Relaxed structures: RbFeS2O8

One point defect at a time was put into RbFeS2O8: O vacancy (2-fold site); S vacancy; S interstitial. The perfect cell has 36 atoms. Its lattice was held, and the atoms relaxed.

RbFeS2O8 (P-3), spin-polarized, not the ground state, relaxed in HSE06:
{"group": "P-3", "cell": {"a": 4.905, "c": 8.513}, "sites": [["Fe", "1b", 0, 0, 0.5], ["O", "2d", "1/3", "2/3", 0.8684], ["O", "6g", 0.0805, 0.7207, 0.6395], ["Rb", "1a", 0, 0, 0], ["S", "2d", "1/3", "2/3", 0.6985]]}

RbFeS2O8 (P-3), spin-polarized, not the ground state, relaxed in PBEsol:
{"group": "P-3", "cell": {"a": 4.891, "c": 8.327}, "sites": [["Fe", "1b", 0, 0, 0.5], ["O", "2d", "1/3", "2/3", 0.8784], ["O", "6g", 0.0715, 0.7132, 0.6423], ["Rb", "1a", 0, 0, 0], ["S", "2d", "1/3", "2/3", 0.7028]]}

A neutral O vacancy (2-fold site) in RbFeS2O8 (P-3), 36-atom cell, spin-polarized, not the ground state, relaxed in HSE06:
35
Lattice="0 -8.4963 0 7.358 -4.2482 0 -2.4527 4.2482 8.5129" pbc="T T T"
Rb 4.976 -8.594 0.103
Rb 2.403 -4.306 0.146
O 4.91 -5.647 1.07
O 2.421 -1.366 1.114
O -0.157 -6.12 1.342
S 4.946 -5.58 2.514
S 2.437 -1.353 2.56
S -0.008 -5.947 2.796
O 6.325 -5.208 2.938
O 3.813 -9.615 3.045
O 1.407 -5.393 3.011
O 4.012 -4.543 3.001
O 4.58 -6.886 3.09
O 1.938 -2.64 3.083
O 1.564 -0.254 3.058
O -0.903 -4.756 3.174
Fe 2.417 -4.253 4.201
Fe 4.956 -8.481 4.252
Fe 0.055 -0.006 4.289
O 5.78 -3.799 5.23
O 3.325 -8.107 5.39
O 1.07 -7.252 5.417
O 2.94 -5.73 5.448
O 0.879 -3.882 5.427
O 3.513 -3.04 5.407
O -1.37 -3.025 5.486
O 0.494 -1.501 5.464
O 5.321 -1.464 5.581
S 2.455 -7.044 5.924
S 4.88 -2.836 5.911
S 0.014 -2.818 5.965
O 4.938 -3.032 7.343
O 2.444 -7.076 7.369
O 0.048 -2.82 7.409
Rb 4.907 -0.08 8.377

A neutral O vacancy (2-fold site) in RbFeS2O8 (P-3), 36-atom cell, spin-polarized, not the ground state, relaxed in PBEsol:
35
Lattice="0 -8.4713 0 7.3364 -4.2357 0 -2.4455 4.2357 8.3268" pbc="T T T"
Rb 4.951 -8.562 0.087
Rb 2.403 -4.284 0.14
O 4.893 -5.634 0.963
O 2.4 -1.366 1.011
O -0.165 -6.075 1.221
S 4.927 -5.559 2.422
S 2.424 -1.35 2.471
S -0.017 -5.909 2.69
O 6.335 -5.236 2.85
O 3.826 -9.615 2.947
O 1.431 -5.388 2.911
O 4.02 -4.473 2.903
O 4.502 -6.86 3.007
O 1.892 -2.637 3.004
O 1.572 -0.216 2.976
O -0.888 -4.669 3.064
Fe 4.941 -8.446 4.146
Fe 2.415 -4.245 4.111
Fe 0.062 -0.052 4.221
O 5.754 -3.828 5.121
O 3.303 -8.123 5.301
O 1.04 -7.201 5.302
O 0.859 -3.923 5.336
O 3.483 -2.999 5.313
O 2.97 -5.709 5.356
O -1.389 -2.981 5.398
O 0.55 -1.505 5.406
O 5.36 -1.455 5.467
S 2.441 -7.028 5.826
S 4.873 -2.825 5.809
S 0.013 -2.831 5.889
O 2.411 -7.06 7.286
O 4.937 -3.021 7.256
O 0.044 -2.846 7.347
Rb 4.88 -0.092 8.179

A neutral O vacancy (2-fold site) in RbFeS2O8 (P-3), 36-atom cell, spin-polarized, not the ground state, relaxed in r2SCAN:
35
Lattice="0 -8.4472 0 7.3155 -4.2236 0 -2.4385 4.2236 8.3018" pbc="T T T"
Rb 4.938 -8.527 0.087
Rb 2.383 -4.274 0.123
O 4.875 -5.614 0.957
O 2.406 -1.371 1.004
O -0.16 -6.078 1.23
S 4.909 -5.545 2.406
S 2.421 -1.353 2.455
S -0.018 -5.903 2.69
O 6.307 -5.224 2.837
O 3.811 -9.601 2.941
O 1.425 -5.403 2.917
O 4.006 -4.469 2.893
O 1.575 -0.221 2.95
O 4.487 -6.843 2.983
O 1.882 -2.629 2.985
O -0.873 -4.665 3.052
Fe 4.924 -8.421 4.138
Fe 2.405 -4.23 4.104
Fe 0.057 -0.012 4.185
O 5.726 -3.831 5.134
O 3.29 -8.098 5.293
O 1.045 -7.177 5.311
O 0.855 -3.9 5.327
O 3.474 -2.983 5.301
O 2.966 -5.697 5.356
O -1.378 -2.963 5.369
O 0.546 -1.493 5.373
O 5.353 -1.463 5.439
S 2.44 -7.008 5.827
S 4.857 -2.817 5.798
S 0.014 -2.804 5.864
O 4.91 -2.989 7.239
O 2.419 -7.044 7.277
O 0.037 -2.816 7.313
Rb 4.876 -0.098 8.154

A neutral S vacancy in RbFeS2O8 (P-3), 36-atom cell, spin-polarized, not the ground state, relaxed in HSE06:
35
Lattice="0 -8.4963 0 7.358 -4.2482 0 -2.4527 4.2482 8.5129" pbc="T T T"
Rb 2.473 -4.204 0.044
O 4.901 -5.62 1.093
O 2.427 -1.405 1.098
O -0.536 -5.974 2.405
S 4.965 -5.655 2.542
S 2.402 -1.4 2.549
O 6.305 -9.033 2.633
O 4.491 -6.974 3.014
O 6.364 -5.441 2.985
O 1.53 -0.284 3.006
O 4.15 -4.566 3.116
O 1.914 -2.683 3.065
O 3.771 -1.164 3.061
O 1.668 -5.279 3.277
O -0.938 1.609 3.265
Fe 4.908 -8.559 4.203
Fe 2.516 -4.308 4.207
Fe 0.013 0.025 4.233
O -1.231 -3.114 5.15
O 3.394 -8.112 5.425
O 1.14 -7.253 5.35
O 3.581 -3.047 5.373
O 0.515 -1.491 5.42
O 3.01 -5.727 5.545
O 5.392 -1.481 5.542
O -1.504 0.376 5.478
O 1.026 -3.845 5.578
S 2.486 -7.056 5.929
S 0.023 -2.815 5.875
S 4.911 -2.83 5.95
O -0.226 -2.77 7.306
O 2.423 -7.134 7.378
O 4.857 -2.888 7.401
Rb 2.279 -4.162 8.387
Rb 4.876 -0.154 8.421

A neutral S vacancy in RbFeS2O8 (P-3), 36-atom cell, spin-polarized, not the ground state, relaxed in PBEsol:
35
Lattice="0 -8.4713 0 7.3364 -4.2357 0 -2.4455 4.2357 8.3268" pbc="T T T"
Rb 2.431 -4.208 0.079
O 4.865 -5.587 0.982
O 2.419 -1.406 0.993
O -0.511 -5.951 2.313
S 4.949 -5.635 2.445
O 6.297 -8.975 2.541
S 2.399 -1.408 2.458
O 4.438 -6.96 2.914
O 6.372 -5.454 2.875
O 1.547 -0.261 2.925
O 4.165 -4.513 3.046
O 1.878 -2.7 2.969
O 3.79 -1.203 2.972
O 1.692 -5.299 3.171
O 6.385 -2.648 3.179
Fe 4.893 -8.534 4.111
Fe 2.529 -4.295 4.112
Fe 0.018 0.037 4.131
O -1.239 -3.082 5.026
O 3.364 -8.111 5.33
O 1.106 -7.189 5.255
O 3.539 -3.009 5.266
O 0.556 -1.479 5.314
O 5.408 -1.472 5.448
O -1.517 0.335 5.373
O 3.035 -5.688 5.455
O 1.021 -3.871 5.482
S 2.471 -7.024 5.837
S 0.03 -2.806 5.769
S 4.89 -2.828 5.85
O -0.238 -2.756 7.211
O 2.408 -7.097 7.3
O 4.83 -2.888 7.315
Rb 2.271 -4.149 8.218
Rb 4.856 -0.147 8.243

A neutral S vacancy in RbFeS2O8 (P-3), 36-atom cell, spin-polarized, not the ground state, relaxed in r2SCAN:
35
Lattice="0 -8.4472 0 7.3155 -4.2236 0 -2.4385 4.2236 8.3018" pbc="T T T"
Rb 2.406 -4.211 0.093
O 4.86 -5.584 0.984
O 2.408 -1.397 0.983
O -0.513 -5.906 2.288
S 4.936 -5.62 2.437
S 2.396 -1.397 2.438
O 6.308 -8.916 2.578
O 4.419 -6.927 2.919
O 6.351 -5.446 2.87
O 3.782 -1.195 2.942
O 1.552 -0.255 2.909
O 4.16 -4.495 3.023
O 1.877 -2.678 2.952
O 1.704 -5.3 3.132
O 6.369 -2.641 3.116
Fe 4.877 -8.506 4.106
Fe 2.51 -4.292 4.086
Fe 0.018 0.029 4.122
O -1.269 -3.044 5.073
O 3.333 -8.102 5.317
O 1.096 -7.169 5.251
O 3.527 -3.002 5.262
O 0.56 -1.487 5.3
O 3.024 -5.69 5.436
O 0.979 -3.876 5.423
O 5.394 -1.479 5.425
O -1.523 0.332 5.355
S 2.458 -7.011 5.826
S 0.028 -2.801 5.76
S 4.874 -2.822 5.836
O -0.182 -2.758 7.203
O 2.398 -7.081 7.28
O 4.822 -2.878 7.292
Rb 2.285 -4.155 8.199
Rb 4.847 -0.108 8.235

A neutral S interstitial in RbFeS2O8 (P-3), 36-atom cell, spin-polarized, not the ground state, relaxed in HSE06:
37
Lattice="0 -8.4963 0 7.358 -4.2482 0 -2.4527 4.2482 8.5129" pbc="T T T"
O 5.143 -4.39 1.026
O 0.035 -5.671 1.183
O 2.582 -1.543 1.188
S 4.062 -6.786 1.868
S 4.985 -5.042 2.293
S -0.015 -5.672 2.628
S 2.452 -1.552 2.63
O 6.245 -5.368 2.977
O 1.566 -0.431 3.031
O 6.426 -8.869 3.114
O -0.497 -6.985 3.114
O 1.84 -2.822 3.092
O 1.348 -5.449 3.168
O 4.091 -4.337 3.212
O 3.964 -7.293 3.34
O 3.769 -1.432 3.275
Fe 0.033 -0.029 4.243
Fe 2.429 -4.283 4.337
Fe 4.84 -8.612 4.352
O 1.124 -7.367 5.339
O 0.491 -1.606 5.335
O 2.971 -5.847 5.491
O 0.897 -3.968 5.534
O -1.365 -3.139 5.527
O 5.415 -1.623 5.526
O -1.538 0.255 5.509
O 3.543 -3.162 5.59
O 3.363 -8.238 5.701
S 2.429 -7.134 5.996
S 0.013 -2.853 5.962
S 4.938 -2.925 6.029
O 2.227 -7.058 7.419
O 0.075 -2.734 7.404
O 4.971 -2.918 7.479
Rb 2.685 -4.546 8.227
Rb -2.128 -4.256 8.411
Rb -0.092 0.026 8.498

A neutral S interstitial in RbFeS2O8 (P-3), 36-atom cell, spin-polarized, not the ground state, relaxed in PBEsol:
37
Lattice="0 -8.4713 0 7.3364 -4.2357 0 -2.4455 4.2357 8.3268" pbc="T T T"
Rb 2.336 -4.199 0.009
O 5.127 -4.419 0.881
O 0.033 -5.667 1.076
O 2.654 -1.525 1.088
S 3.933 -6.768 1.805
S 4.963 -5.036 2.181
S -0.032 -5.657 2.537
S 2.455 -1.545 2.537
O 6.226 -5.413 2.861
O 1.555 -0.4 2.898
O 6.398 -8.818 3.02
O -0.545 -6.984 3.014
O 1.795 -2.824 2.961
O 1.354 -5.464 3.082
O 4.091 -4.276 3.104
O 3.991 -7.297 3.272
O 3.752 -1.451 3.255
Fe 0.02 -0.034 4.137
Fe 2.422 -4.265 4.228
Fe 4.804 -8.592 4.323
O 1.118 -7.324 5.178
O 0.528 -1.606 5.203
O 3.012 -5.825 5.367
O 0.888 -3.996 5.435
O 5.464 -1.631 5.424
O -1.54 0.197 5.43
O -1.377 -3.11 5.486
O 3.519 -3.131 5.496
O 3.344 -8.234 5.69
S 2.406 -7.091 5.898
S 4.935 -2.926 5.937
S 0.033 -2.843 5.872
O 2.122 -6.956 7.315
O 0.145 -2.698 7.325
O 4.962 -2.9 7.403
Rb 2.69 -4.482 8.047
Rb -2.071 -4.248 8.252

A neutral S interstitial in RbFeS2O8 (P-3), 36-atom cell, spin-polarized, not the ground state, relaxed in r2SCAN:
37
Lattice="0 -8.4472 0 7.3155 -4.2236 0 -2.4385 4.2236 8.3018" pbc="T T T"
O 5.124 -4.425 0.907
O 0.024 -5.655 1.07
O 2.625 -1.52 1.067
S 3.93 -6.758 1.815
S 4.955 -5.047 2.193
S -0.032 -5.642 2.521
S 2.452 -1.539 2.51
O 6.213 -5.41 2.879
O 1.812 -2.814 2.947
O 1.555 -0.407 2.887
O 6.384 -8.786 2.999
O -0.549 -6.952 3.009
O 1.343 -5.447 3.062
O 4.096 -4.283 3.113
O 3.757 -1.433 3.195
O 3.879 -7.246 3.299
Fe 0.026 -0.036 4.128
Fe 2.427 -4.262 4.218
Fe 4.811 -8.552 4.279
O 1.121 -7.298 5.182
O 0.551 -1.596 5.211
O 2.999 -5.806 5.388
O 0.874 -3.984 5.401
O -1.364 -3.072 5.435
O 5.443 -1.616 5.409
O -1.536 0.215 5.428
O 3.512 -3.105 5.473
O 3.34 -8.213 5.649
S 0.037 -2.834 5.846
S 2.409 -7.082 5.891
S 4.917 -2.902 5.926
O 2.149 -6.979 7.305
O 0.133 -2.716 7.292
O 4.934 -2.872 7.381
Rb 2.658 -4.479 8.022
Rb -2.083 -4.227 8.218
Rb -0.104 0.017 8.3
